Relaxed structures from a DFT study of HCl adsorbed on hydroxylated α-Al2O3(0001), with 5.1 terminal OH and 5.1 bridging OH per nm²

They can include metastable forms and reference structures, such as a clean host or a free molecule. Learned potentials proposed many of the starting structures, and made any amorphous part.

A slab (Al56ClH29O98), relaxed in r2SCAN+rVV10 with the first 56 atoms held:
184
Lattice="12.5758 0 0 -6.2879 10.891 0 0 0 29" pbc="T T F"
H 12.078 0.426 5.001
H 7.579 1.984 5.002
H 3.086 3.545 5.004
H -1.402 5.098 5.001
H 6.686 6.653 5.001
H 2.189 8.203 5
H -2.3 9.76 5
O 7.993 1.371 5.608
O 3.509 2.935 5.607
O -0.982 4.489 5.608
O 7.103 6.043 5.608
O 2.608 7.595 5.608
O -1.886 9.149 5.608
O 6.199 10.703 5.608
H 1.772 1.181 7.071
H 9.855 2.739 7.071
H 5.361 4.297 7.069
H 0.868 5.855 7.068
H -3.622 7.409 7.069
H 4.464 8.963 7.069
H -0.028 10.52 7.068
Al 7.934 1.521 7.303
Al 3.443 3.078 7.303
Al -1.048 4.633 7.303
Al 7.036 6.189 7.303
Al 2.545 7.744 7.303
Al -1.947 9.3 7.302
Al 6.138 10.855 7.303
O 1.209 1.086 7.858
O 9.293 2.642 7.858
O 4.803 4.198 7.859
O 0.311 5.755 7.858
O -4.18 7.31 7.858
O 3.904 8.866 7.857
O -0.588 10.422 7.856
O 10.981 0.625 8.012
O 3.784 1.529 8.037
O 6.489 2.181 8.012
O -0.707 3.085 8.038
O 1.997 3.737 8.011
O 7.378 4.64 8.038
O -2.493 5.293 8.012
O 2.887 6.196 8.038
O 5.591 6.848 8.012
O -1.605 7.752 8.038
O 1.1 8.405 8.012
O 6.479 9.307 8.038
O -3.392 9.96 8.012
O 1.988 10.864 8.038
Al 5.336 1.127 8.858
Al 0.845 2.683 8.858
Al 8.929 4.239 8.858
Al 4.438 5.795 8.858
Al -0.054 7.351 8.858
Al -4.545 8.906 8.858
Al 3.539 10.462 8.858
Al 2.731 0.521 9.204
Al 10.817 2.076 9.203
Al 6.326 3.634 9.202
Al 1.834 5.189 9.202
Al -2.657 6.743 9.203
Al 5.428 8.3 9.203
Al 0.935 9.856 9.201
O 4.305 0.08 10.1
O 6.745 0.547 10.13
O 9.605 0.962 10.142
O -0.186 1.637 10.095
O 2.258 2.107 10.133
O 5.116 2.517 10.141
O 7.898 3.188 10.098
O 10.34 3.658 10.129
O 0.628 4.075 10.144
O 3.405 4.747 10.095
O 5.847 5.217 10.127
O 8.712 5.632 10.137
O -1.083 6.3 10.1
O 1.354 6.772 10.125
O 4.217 7.187 10.14
O 7 7.858 10.098
O -3.136 8.328 10.128
O -0.275 8.746 10.139
O 2.505 9.416 10.096
O 4.948 9.883 10.124
O -4.766 10.299 10.141
Al 2.679 7.785 10.948
Al 12.557 0.006 10.951
Al 8.069 1.559 10.956
Al 3.581 3.123 10.953
Al -0.911 4.669 10.961
Al 7.173 6.226 10.956
Al -1.814 9.336 10.951
Al 5.402 1.03 11.456
Al 0.917 2.594 11.466
Al 9.006 4.139 11.461
Al 4.505 5.707 11.465
Al 0.017 7.244 11.462
Al -4.479 8.809 11.464
Al 3.606 10.366 11.461
O 8.35 0.069 12.286
O 11.217 0.484 12.282
O 1.085 0.958 12.311
O 3.869 1.626 12.289
O 6.727 2.037 12.293
O 9.174 2.506 12.323
O -0.622 3.183 12.278
O 2.244 3.606 12.305
O 4.684 4.065 12.301
O 7.469 4.742 12.263
O -2.25 5.153 12.286
O 0.193 5.621 12.331
O 2.956 6.285 12.273
O 5.837 6.715 12.289
O 8.274 7.178 12.318
O -1.522 7.849 12.269
O 1.332 8.265 12.283
O 3.776 8.738 12.304
O 6.559 9.4 12.28
O -3.149 9.827 12.286
O -0.711 10.301 12.339
Al 2.641 0.524 13.212
Al 10.752 2.062 13.236
Al 6.259 3.638 13.19
Al -2.731 6.73 13.212
Al 5.344 8.293 13.232
Al 0.864 9.837 13.226
Al 1.763 5.184 13.265
Al 2.736 7.687 13.533
Al -1.755 9.229 13.545
Al 6.336 10.797 13.548
Al 8.144 1.465 13.557
Al 3.644 3.05 13.55
Al -0.835 4.571 13.561
Al 7.249 6.141 13.56
O 4.273 7.282 14.327
O 6.987 0.415 14.446
O 9.681 1.053 14.39
O 2.505 1.983 14.421
O 5.202 2.62 14.368
O -1.994 3.523 14.408
O 0.712 4.166 14.397
O 6.096 5.059 14.374
O 8.8 5.716 14.377
O 1.588 6.65 14.413
O -2.909 8.179 14.387
O -0.206 8.842 14.382
O 5.186 9.75 14.408
O -4.687 10.389 14.364
O -0.322 1.502 14.519
O 7.775 3.062 14.546
O 2.367 9.285 14.535
O 3.347 4.631 14.613
O -1.209 6.171 14.566
O 6.875 7.691 14.636
O -2.125 10.81 14.602
Al 5.501 1.057 15.005
Al 1.038 2.613 15.139
Al 9.137 4.172 15.116
Al 4.705 5.795 15.125
Al 0.141 7.297 15.123
Al -4.351 8.842 15.118
Al 3.736 10.392 15.119
H 7.198 3.002 15.323
H -1.782 6.077 15.344
H -0.793 1.383 15.362
H 1.86 9.158 15.354
H -2.724 10.694 15.362
H 3.039 4.3 15.492
H 6.37 7.455 15.459
O 5.204 6.463 16.636
O 5.361 1.35 16.775
O 0.649 2.439 16.786
O 9.037 4.274 16.814
O 0.067 7.468 16.817
O -4.179 9.138 16.79
O 3.565 10.439 16.811
H 4.724 2.194 17.077
H 5.53 5.902 17.342
Cl 3.733 3.541 17.403
H 9.528 3.693 17.396
H 0.475 6.862 17.434
H -3.799 8.503 17.396
H 4.052 9.862 17.399
H 5.553 0.761 17.511
H 1.298 2.583 17.476

A slab (Al56ClH29O98), relaxed in r2SCAN+rVV10 with the first 56 atoms held:
184
Lattice="12.5758 0 0 -6.2879 10.891 0 0 0 29" pbc="T T F"
H 12.078 0.426 5.001
H 7.579 1.984 5.002
H 3.086 3.545 5.004
H -1.402 5.098 5.001
H 6.686 6.653 5.001
H 2.189 8.203 5
H -2.3 9.76 5
O 7.993 1.371 5.608
O 3.509 2.935 5.607
O -0.982 4.489 5.608
O 7.103 6.043 5.608
O 2.608 7.595 5.608
O -1.886 9.149 5.608
O 6.199 10.703 5.608
H 1.772 1.181 7.071
H 9.855 2.739 7.071
H 5.361 4.297 7.069
H 0.868 5.855 7.068
H -3.622 7.409 7.069
H 4.464 8.963 7.069
H -0.028 10.52 7.068
Al 7.934 1.521 7.303
Al 3.443 3.078 7.303
Al -1.048 4.633 7.303
Al 7.036 6.189 7.303
Al 2.545 7.744 7.303
Al -1.947 9.3 7.302
Al 6.138 10.855 7.303
O 1.209 1.086 7.858
O 9.293 2.642 7.858
O 4.803 4.198 7.859
O 0.311 5.755 7.858
O -4.18 7.31 7.858
O 3.904 8.866 7.857
O -0.588 10.422 7.856
O 10.981 0.625 8.012
O 3.784 1.529 8.037
O 6.489 2.181 8.012
O -0.707 3.085 8.038
O 1.997 3.737 8.011
O 7.378 4.64 8.038
O -2.493 5.293 8.012
O 2.887 6.196 8.038
O 5.591 6.848 8.012
O -1.605 7.752 8.038
O 1.1 8.405 8.012
O 6.479 9.307 8.038
O -3.392 9.96 8.012
O 1.988 10.864 8.038
Al 5.336 1.127 8.858
Al 0.845 2.683 8.858
Al 8.929 4.239 8.858
Al 4.438 5.795 8.858
Al -0.054 7.351 8.858
Al -4.545 8.906 8.858
Al 3.539 10.462 8.858
Al 2.733 0.522 9.203
Al 10.817 2.076 9.203
Al 6.326 3.631 9.203
Al 1.835 5.188 9.203
Al -2.658 6.744 9.201
Al 5.426 8.3 9.204
Al 0.936 9.856 9.203
O 4.305 0.077 10.098
O 6.747 0.546 10.129
O 9.611 0.964 10.144
O -0.187 1.636 10.095
O 2.254 2.105 10.127
O 5.119 2.52 10.137
O 7.9 3.189 10.1
O 10.337 3.66 10.126
O 0.624 4.075 10.14
O 3.407 4.747 10.097
O 5.847 5.216 10.128
O 8.708 5.634 10.14
O -1.088 6.305 10.096
O 1.356 6.772 10.124
O 4.217 7.188 10.141
O 6.999 7.859 10.101
O -3.136 8.326 10.131
O -0.276 8.742 10.142
O 2.509 9.416 10.095
O 4.953 9.886 10.134
O -4.764 10.296 10.141
Al -0.914 4.673 10.948
Al 12.564 0.011 10.954
Al 8.072 1.557 10.961
Al 3.58 3.114 10.956
Al 7.169 6.224 10.951
Al 2.676 7.786 10.951
Al -1.812 9.339 10.956
Al 5.413 1.027 11.461
Al 0.912 2.595 11.465
Al 9 4.133 11.462
Al 4.504 5.698 11.464
Al 0.013 7.254 11.461
Al -4.479 8.809 11.457
Al 3.612 10.373 11.466
O 8.361 0.071 12.278
O 11.227 0.494 12.306
O 1.091 0.953 12.302
O 3.876 1.63 12.263
O 6.733 2.041 12.286
O 9.176 2.509 12.331
O -0.636 3.173 12.273
O 2.244 3.603 12.289
O 4.682 4.067 12.318
O 7.461 4.737 12.269
O -2.261 5.154 12.283
O 0.183 5.626 12.304
O 2.966 6.288 12.28
O 5.833 6.715 12.287
O 8.273 7.189 12.339
O -1.531 7.848 12.287
O 1.336 8.264 12.282
O 3.78 8.738 12.312
O 6.565 9.405 12.289
O -3.154 9.817 12.293
O -0.707 10.286 12.323
Al 2.666 0.527 13.19
Al 6.252 3.619 13.212
Al 1.751 5.181 13.231
Al -2.729 6.725 13.226
Al 5.336 8.304 13.213
Al 0.871 9.842 13.236
Al 10.746 2.072 13.265
Al -0.857 4.576 13.533
Al 7.228 6.118 13.545
Al 2.743 7.686 13.548
Al 8.148 1.46 13.561
Al 3.656 3.029 13.561
Al -1.737 9.244 13.557
Al -6.237 10.829 13.551
O 0.681 4.171 14.327
O 6.989 0.412 14.408
O 9.695 1.054 14.397
O 2.504 1.948 14.374
O 5.207 2.604 14.377
O -2.004 3.538 14.414
O 6.074 5.068 14.387
O 8.777 5.731 14.382
O 1.593 6.638 14.408
O 4.296 7.278 14.364
O -2.893 8.195 14.446
O -0.199 8.832 14.389
O 5.2 9.762 14.421
O -4.679 10.399 14.368
O -1.225 6.174 14.535
O 2.373 9.282 14.519
O -2.106 10.841 14.546
O -0.245 1.519 14.615
O 7.774 3.059 14.566
O 3.283 4.58 14.636
O 6.859 7.699 14.604
Al -4.38 8.837 15.006
Al 5.543 1.06 15.116
Al 1.112 2.684 15.125
Al 9.125 4.186 15.123
Al 4.632 5.731 15.118
Al 0.144 7.281 15.119
Al 3.733 10.392 15.139
H 7.201 2.966 15.345
H -2.683 10.782 15.322
H -1.732 6.046 15.355
H 6.261 7.58 15.364
H 1.902 9.162 15.363
H -0.551 1.186 15.495
H 2.779 4.343 15.46
O 1.612 3.351 16.636
O 5.442 1.162 16.814
O 9.053 4.358 16.817
O 4.808 6.03 16.789
O -0.027 7.327 16.811
O -4.516 9.13 16.776
O 3.344 10.218 16.786
H -5.154 9.974 17.079
H 1.936 2.791 17.343
Cl 0.141 0.425 17.405
H 5.931 0.581 17.397
H 9.462 3.753 17.434
H 5.19 5.397 17.395
H 0.46 6.751 17.4
H -4.318 8.544 17.512
H 3.993 10.357 17.476

A slab (Al56ClH29O98), relaxed in r2SCAN+rVV10 with the first 56 atoms held:
184
Lattice="12.5758 0 0 -6.2879 10.891 0 0 0 29" pbc="T T F"
H 12.078 0.426 5.001
H 7.579 1.984 5.002
H 3.086 3.545 5.004
H -1.402 5.098 5.001
H 6.686 6.653 5.001
H 2.189 8.203 5
H -2.3 9.76 5
O 7.993 1.371 5.608
O 3.509 2.935 5.607
O -0.982 4.489 5.608
O 7.103 6.043 5.608
O 2.608 7.595 5.608
O -1.886 9.149 5.608
O 6.199 10.703 5.608
H 1.772 1.181 7.071
H 9.855 2.739 7.071
H 5.361 4.297 7.069
H 0.868 5.855 7.068
H -3.622 7.409 7.069
H 4.464 8.963 7.069
H -0.028 10.52 7.068
Al 7.934 1.521 7.303
Al 3.443 3.078 7.303
Al -1.048 4.633 7.303
Al 7.036 6.189 7.303
Al 2.545 7.744 7.303
Al -1.947 9.3 7.302
Al 6.138 10.855 7.303
O 1.209 1.086 7.858
O 9.293 2.642 7.858
O 4.803 4.198 7.859
O 0.311 5.755 7.858
O -4.18 7.31 7.858
O 3.904 8.866 7.857
O -0.588 10.422 7.856
O 10.981 0.625 8.012
O 3.784 1.529 8.037
O 6.489 2.181 8.012
O -0.707 3.085 8.038
O 1.997 3.737 8.011
O 7.378 4.64 8.038
O -2.493 5.293 8.012
O 2.887 6.196 8.038
O 5.591 6.848 8.012
O -1.605 7.752 8.038
O 1.1 8.405 8.012
O 6.479 9.307 8.038
O -3.392 9.96 8.012
O 1.988 10.864 8.038
Al 5.336 1.127 8.858
Al 0.845 2.683 8.858
Al 8.929 4.239 8.858
Al 4.438 5.795 8.858
Al -0.054 7.351 8.858
Al -4.545 8.906 8.858
Al 3.539 10.462 8.858
Al 2.732 0.52 9.201
Al 10.816 2.077 9.203
Al 6.327 3.632 9.204
Al 1.834 5.189 9.201
Al -2.657 6.743 9.202
Al 5.425 8.3 9.201
Al 0.937 9.857 9.204
O 4.306 0.081 10.098
O 6.748 0.552 10.138
O 9.607 0.962 10.143
O -0.185 1.634 10.094
O 2.258 2.103 10.13
O 5.119 2.518 10.146
O 7.896 3.188 10.1
O 10.337 3.66 10.127
O 0.627 4.076 10.138
O 3.406 4.745 10.099
O 5.844 5.216 10.126
O 8.709 5.632 10.136
O -1.084 6.303 10.097
O 1.356 6.772 10.127
O 4.215 7.187 10.139
O 6.998 7.859 10.093
O -3.135 8.329 10.124
O -0.275 8.747 10.141
O 2.506 9.416 10.1
O 4.947 9.882 10.127
O -4.766 10.3 10.14
Al 7.171 6.228 10.947
Al -1.814 9.339 10.947
Al 12.557 0.003 10.95
Al 8.075 1.562 10.97
Al 3.58 3.117 10.955
Al -0.913 4.67 10.956
Al 2.679 7.783 10.954
Al 5.411 1.035 11.463
Al 0.915 2.589 11.456
Al 8.997 4.147 11.465
Al 4.508 5.695 11.464
Al 0.015 7.25 11.461
Al -4.479 8.809 11.458
Al 3.603 10.366 11.463
O 8.357 0.076 12.292
O 11.221 0.485 12.283
O 1.084 0.957 12.315
O 3.872 1.624 12.286
O 6.726 2.046 12.323
O 9.169 2.508 12.313
O -0.619 3.184 12.263
O 2.241 3.596 12.289
O 4.682 4.061 12.327
O 7.449 4.738 12.26
O -2.25 5.159 12.287
O 0.19 5.621 12.318
O 2.968 6.29 12.275
O 5.825 6.718 12.282
O 8.268 7.185 12.305
O -1.524 7.844 12.274
O 1.338 8.265 12.285
O 3.777 8.735 12.319
O 6.559 9.406 12.275
O -3.15 9.825 12.281
O -0.707 10.3 12.332
Al 2.647 0.515 13.2
Al 10.747 2.068 13.202
Al 6.263 3.637 13.244
Al 1.757 5.182 13.22
Al -2.74 6.731 13.231
Al 5.345 8.294 13.22
Al 0.87 9.843 13.225
Al 7.223 6.14 13.532
Al -1.748 9.23 13.537
Al 8.153 1.493 13.586
Al 3.639 3.03 13.553
Al -0.838 4.58 13.558
Al 2.742 7.68 13.553
Al 6.338 10.796 13.552
O 8.759 5.732 14.33
O 7.002 0.415 14.438
O 9.703 1.047 14.382
O 2.5 1.96 14.412
O 5.184 2.618 14.413
O -1.994 3.499 14.366
O 0.715 4.158 14.374
O 6.074 5.088 14.386
O 1.58 6.632 14.4
O 4.291 7.281 14.38
O -2.901 8.19 14.393
O -0.205 8.838 14.37
O 5.187 9.745 14.407
O -4.681 10.391 14.371
O -0.306 1.495 14.555
O 7.823 3.091 14.615
O 3.28 4.617 14.57
O -1.21 6.13 14.628
O 6.868 7.727 14.569
O 2.37 9.27 14.559
O -2.118 10.821 14.575
Al 5.521 1.048 15.024
Al 1.045 2.615 15.116
Al 9.194 4.243 15.117
Al 4.644 5.739 15.129
Al 0.13 7.289 15.122
Al -4.343 8.84 15.11
Al 3.734 10.387 15.119
H 11.688 1.41 15.329
H -2.723 10.729 15.329
H 2.718 4.518 15.356
H 6.309 7.612 15.356
H 1.851 9.121 15.37
H 7.307 3.038 15.477
H -1.707 5.871 15.456
O -2.792 4.899 16.605
O 5.427 0.973 16.833
O 0.961 2.769 16.809
O 4.633 5.874 16.824
O 0.227 7.611 16.797
O -4.33 9.043 16.803
O 3.627 10.489 16.813
H 5.941 1.859 17.217
H 5.783 0.196 17.285
H -2.37 4.369 17.282
H 5.151 5.246 17.337
H 1.298 2.134 17.438
Cl 6.838 3.286 17.41
H 0.625 7.016 17.431
H -3.961 8.386 17.394
H 4.031 9.87 17.419

A slab (Al56ClH29O98), relaxed in r2SCAN+rVV10 with the first 56 atoms held:
184
Lattice="12.5758 0 0 -6.2879 10.891 0 0 0 29" pbc="T T F"
H 12.078 0.426 5.001
H 7.579 1.984 5.002
H 3.086 3.545 5.004
H -1.402 5.098 5.001
H 6.686 6.653 5.001
H 2.189 8.203 5
H -2.3 9.76 5
O 7.993 1.371 5.608
O 3.509 2.935 5.607
O -0.982 4.489 5.608
O 7.103 6.043 5.608
O 2.608 7.595 5.608
O -1.886 9.149 5.608
O 6.199 10.703 5.608
H 1.772 1.181 7.071
H 9.855 2.739 7.071
H 5.361 4.297 7.069
H 0.868 5.855 7.068
H -3.622 7.409 7.069
H 4.464 8.963 7.069
H -0.028 10.52 7.068
Al 7.934 1.521 7.303
Al 3.443 3.078 7.303
Al -1.048 4.633 7.303
Al 7.036 6.189 7.303
Al 2.545 7.744 7.303
Al -1.947 9.3 7.302
Al 6.138 10.855 7.303
O 1.209 1.086 7.858
O 9.293 2.642 7.858
O 4.803 4.198 7.859
O 0.311 5.755 7.858
O -4.18 7.31 7.858
O 3.904 8.866 7.857
O -0.588 10.422 7.856
O 10.981 0.625 8.012
O 3.784 1.529 8.037
O 6.489 2.181 8.012
O -0.707 3.085 8.038
O 1.997 3.737 8.011
O 7.378 4.64 8.038
O -2.493 5.293 8.012
O 2.887 6.196 8.038
O 5.591 6.848 8.012
O -1.605 7.752 8.038
O 1.1 8.405 8.012
O 6.479 9.307 8.038
O -3.392 9.96 8.012
O 1.988 10.864 8.038
Al 5.336 1.127 8.858
Al 0.845 2.683 8.858
Al 8.929 4.239 8.858
Al 4.438 5.795 8.858
Al -0.054 7.351 8.858
Al -4.545 8.906 8.858
Al 3.539 10.462 8.858
Al 2.734 0.52 9.204
Al 10.817 2.076 9.202
Al 6.326 3.631 9.202
Al 1.832 5.188 9.2
Al -2.657 6.745 9.204
Al 5.427 8.3 9.201
Al 0.935 9.856 9.202
O 4.303 0.076 10.1
O 6.744 0.548 10.128
O 9.61 0.964 10.139
O -0.187 1.633 10.099
O 2.251 2.104 10.126
O 5.116 2.52 10.137
O 7.899 3.191 10.097
O 10.339 3.66 10.128
O 0.622 4.076 10.139
O 3.404 4.748 10.093
O 5.847 5.217 10.124
O 8.708 5.634 10.141
O -1.087 6.304 10.101
O 1.354 6.77 10.127
O 4.217 7.188 10.14
O 7.001 7.86 10.098
O -3.133 8.331 10.138
O -0.275 8.742 10.143
O 2.509 9.413 10.094
O 4.952 9.882 10.13
O -4.762 10.297 10.146
Al 3.578 3.117 10.947
Al 7.169 6.228 10.947
Al 12.563 0.005 10.955
Al 8.069 1.558 10.956
Al -0.914 4.671 10.954
Al 2.675 7.782 10.951
Al -1.807 9.342 10.97
Al 5.404 1.035 11.465
Al 0.914 2.583 11.464
Al 8.998 4.139 11.462
Al 4.503 5.697 11.457
Al 0.01 7.254 11.464
Al -4.47 8.814 11.463
Al 3.609 10.368 11.457
O 8.364 0.072 12.264
O 11.224 0.484 12.289
O 1.088 0.949 12.328
O 3.856 1.626 12.26
O 6.733 2.047 12.287
O 9.172 2.51 12.319
O -0.625 3.179 12.276
O 2.232 3.606 12.282
O 4.674 4.073 12.305
O 7.458 4.732 12.274
O -2.255 5.154 12.286
O 0.184 5.623 12.319
O 2.966 6.295 12.275
O 5.832 6.713 12.281
O 8.275 7.188 12.332
O -1.524 7.855 12.293
O 1.34 8.265 12.283
O 3.778 8.737 12.315
O 6.567 9.403 12.286
O -3.155 9.825 12.323
O -0.712 10.288 12.313
Al 2.669 0.525 13.244
Al 10.74 2.071 13.22
Al 6.242 3.62 13.229
Al 1.752 5.182 13.22
Al -2.723 6.731 13.226
Al 5.341 8.294 13.199
Al 0.865 9.848 13.202
Al 3.63 3.027 13.532
Al 7.235 6.118 13.538
Al 8.145 1.468 13.558
Al -0.85 4.569 13.553
Al 2.745 7.685 13.553
Al -1.728 9.272 13.587
Al 6.333 10.809 13.554
O 5.167 2.62 14.33
O 6.988 0.389 14.367
O 9.698 1.046 14.375
O 2.482 1.976 14.387
O -2.012 3.52 14.401
O 0.699 4.169 14.381
O 6.081 5.079 14.393
O 8.777 5.726 14.371
O 1.594 6.633 14.408
O 4.302 7.279 14.372
O -2.879 8.194 14.438
O -0.179 8.827 14.382
O 5.194 9.739 14.411
O -4.697 10.397 14.413
O -0.312 1.505 14.571
O 7.775 3.019 14.632
O 3.274 4.615 14.568
O -1.222 6.157 14.562
O 6.864 7.709 14.574
O 2.389 9.275 14.558
O -2.06 10.869 14.616
Al -4.361 8.826 15.025
Al 5.598 1.13 15.117
Al 1.052 2.627 15.129
Al 9.116 4.179 15.123
Al 4.638 5.728 15.111
Al 0.142 7.277 15.12
Al 3.741 10.394 15.117
H 6.256 7.617 15.327
H 1.806 9.191 15.33
H 11.701 1.405 15.357
H 2.714 4.501 15.354
H -1.741 6.007 15.373
H 7.275 2.765 15.457
H -2.577 10.816 15.477
O 6.165 1.775 16.616
O 1.046 2.762 16.825
O 9.221 4.503 16.797
O 4.643 5.924 16.804
O 0.041 7.385 16.814
O -4.453 8.747 16.833
O 3.665 10.551 16.81
H -3.944 9.637 17.219
H 6.569 1.241 17.3
H 1.57 2.135 17.332
H -4.086 7.973 17.28
Cl 3.234 0.172 17.411
H 9.626 3.91 17.429
H 5.01 5.267 17.395
H 0.45 6.77 17.421
H 4.006 9.916 17.438

A slab (Al56ClH29O98), relaxed in r2SCAN+rVV10 with the first 56 atoms held:
184
Lattice="12.5758 0 0 -6.2879 10.891 0 0 0 29" pbc="T T F"
H 12.078 0.426 5.001
H 7.579 1.984 5.002
H 3.086 3.545 5.004
H -1.402 5.098 5.001
H 6.686 6.653 5.001
H 2.189 8.203 5
H -2.3 9.76 5
O 7.993 1.371 5.608
O 3.509 2.935 5.607
O -0.982 4.489 5.608
O 7.103 6.043 5.608
O 2.608 7.595 5.608
O -1.886 9.149 5.608
O 6.199 10.703 5.608
H 1.772 1.181 7.071
H 9.855 2.739 7.071
H 5.361 4.297 7.069
H 0.868 5.855 7.068
H -3.622 7.409 7.069
H 4.464 8.963 7.069
H -0.028 10.52 7.068
Al 7.934 1.521 7.303
Al 3.443 3.078 7.303
Al -1.048 4.633 7.303
Al 7.036 6.189 7.303
Al 2.545 7.744 7.303
Al -1.947 9.3 7.302
Al 6.138 10.855 7.303
O 1.209 1.086 7.858
O 9.293 2.642 7.858
O 4.803 4.198 7.859
O 0.311 5.755 7.858
O -4.18 7.31 7.858
O 3.904 8.866 7.857
O -0.588 10.422 7.856
O 10.981 0.625 8.012
O 3.784 1.529 8.037
O 6.489 2.181 8.012
O -0.707 3.085 8.038
O 1.997 3.737 8.011
O 7.378 4.64 8.038
O -2.493 5.293 8.012
O 2.887 6.196 8.038
O 5.591 6.848 8.012
O -1.605 7.752 8.038
O 1.1 8.405 8.012
O 6.479 9.307 8.038
O -3.392 9.96 8.012
O 1.988 10.864 8.038
Al 5.336 1.127 8.858
Al 0.845 2.683 8.858
Al 8.929 4.239 8.858
Al 4.438 5.795 8.858
Al -0.054 7.351 8.858
Al -4.545 8.906 8.858
Al 3.539 10.462 8.858
Al 2.732 0.52 9.203
Al 10.817 2.076 9.204
Al 6.326 3.632 9.203
Al 1.834 5.188 9.202
Al -2.657 6.744 9.203
Al 5.427 8.3 9.202
Al 0.936 9.856 9.204
O 4.306 0.08 10.097
O 6.747 0.549 10.131
O 9.607 0.964 10.143
O -0.186 1.635 10.098
O 2.255 2.104 10.128
O 5.117 2.52 10.142
O 7.898 3.19 10.1
O 10.339 3.659 10.13
O 0.625 4.076 10.14
O 3.406 4.746 10.098
O 5.847 5.216 10.128
O 8.709 5.631 10.14
O -1.085 6.303 10.098
O 1.356 6.772 10.129
O 4.217 7.188 10.14
O 6.999 7.858 10.095
O -3.135 8.328 10.127
O -0.274 8.744 10.14
O 2.507 9.415 10.099
O 4.949 9.884 10.128
O -4.765 10.3 10.139
Al 12.561 0.004 10.954
Al 8.07 1.56 10.961
Al 3.578 3.115 10.955
Al -0.913 4.672 10.956
Al 7.171 6.228 10.952
Al 2.679 7.785 10.954
Al -1.812 9.34 10.954
Al 5.407 1.031 11.464
Al 0.915 2.586 11.462
Al 8.999 4.141 11.464
Al 4.506 5.698 11.46
Al 0.017 7.254 11.462
Al -4.475 8.811 11.459
Al 3.608 10.367 11.463
O 8.36 0.071 12.285
O 11.221 0.488 12.289
O 1.088 0.956 12.319
O 3.869 1.627 12.277
O 6.731 2.044 12.296
O 9.171 2.51 12.326
O -0.623 3.182 12.277
O 2.239 3.6 12.288
O 4.68 4.068 12.32
O 7.458 4.736 12.275
O -2.252 5.155 12.288
O 0.188 5.624 12.32
O 2.968 6.294 12.275
O 5.83 6.71 12.286
O 8.272 7.18 12.313
O -1.523 7.849 12.276
O 1.339 8.268 12.289
O 3.781 8.735 12.318
O 6.563 9.406 12.271
O -3.151 9.822 12.285
O -0.708 10.292 12.321
Al 2.66 0.513 13.221
Al 10.745 2.069 13.223
Al 6.25 3.628 13.22
Al 1.759 5.182 13.219
Al -2.734 6.739 13.217
Al 5.354 8.293 13.215
Al 0.861 9.851 13.226
Al 7.238 6.134 13.548
Al 8.143 1.466 13.566
Al 3.647 3.021 13.553
Al -0.843 4.577 13.555
Al 2.747 7.688 13.552
Al -1.743 9.243 13.552
Al -6.231 10.8 13.551
O 6.984 0.417 14.419
O 9.693 1.052 14.393
O 2.495 1.968 14.406
O 5.199 2.618 14.382
O -1.997 3.522 14.405
O 0.707 4.169 14.38
O 6.088 5.081 14.407
O 8.787 5.731 14.365
O 1.595 6.636 14.405
O 4.298 7.283 14.377
O -2.896 8.192 14.404
O -0.195 8.837 14.379
O 5.194 9.744 14.397
O -4.684 10.392 14.379
O -0.31 1.502 14.564
O 7.787 3.062 14.586
O 3.281 4.615 14.564
O -1.21 6.166 14.573
O 6.873 7.726 14.555
O 2.381 9.281 14.565
O -2.114 10.838 14.55
Al 5.528 1.068 15.118
Al 1.05 2.624 15.119
Al 9.144 4.2 15.119
Al 4.64 5.738 15.114
Al 0.149 7.292 15.119
Al -4.343 8.845 15.116
Al 3.751 10.39 15.116
H 6.321 7.624 15.349
H 11.709 1.401 15.354
H 7.226 2.948 15.37
H 2.722 4.515 15.352
H -1.756 6.051 15.371
H 1.834 9.169 15.362
H -2.655 10.735 15.352
O 5.376 1.171 16.812
O 0.993 2.775 16.813
O 9.168 4.46 16.803
O 4.573 5.894 16.809
O 0.106 7.451 16.812
O -4.425 8.969 16.811
O 3.738 10.466 16.818
H 5.886 0.619 17.404
H 1.406 2.159 17.418
H 9.555 3.819 17.4
H 4.96 5.273 17.423
H 0.521 6.841 17.42
H -3.989 8.364 17.409
H 4.2 9.834 17.367
Cl 8.374 1.568 18.16
H 7.573 2.493 18.55
